Relaxed surfaces of Y2RhSe (R-3m)

Miller indices refer to the conventional cell with roughly a = 4.0 Å, c = 19.8 Å. A slab's termination, or an adsorbate's site, needn't be the most stable one. Unless it was free, the lattice is the bulk crystal's, which may come from another functional.

A (10-17) slab (7 Rh, 7 Se and 14 Y atoms), relaxed in r2SCAN with the first 12 atoms held:
28
Lattice="3.9616 0 0 -1.9808 10.6389 0 0 0 30.4306" pbc="T T F"
Se 1.981 1.447 12.169
Y 1.981 9.965 12.857
Rh 0 8.057 13.299
Y 1.981 6.15 13.742
Se 0 4.029 14.429
Y 1.981 1.907 15.116
Rh 0 0 15.559
Y 0 8.732 16.002
Se 1.981 6.61 16.689
Y 0 4.489 17.376
Rh 1.981 2.582 17.819
Y 0 0.674 18.261
Se 0 6.554 7.7
Y 1.981 4.812 8.523
Rh 0 2.739 8.718
Y 1.981 1.015 9.399
Se 1.981 9.578 9.862
Y 0 7.456 10.379
Rh 1.981 5.595 11.124
Y 0 3.557 11.414
Se 0 9.158 18.925
Y 1.981 7.013 19.723
Rh 0 5.054 20.116
Y 1.981 3.15 20.516
Se 0 1.106 21.361
Y 0 9.632 21.676
Rh 1.981 7.846 22.455
Y 0 6.026 22.554
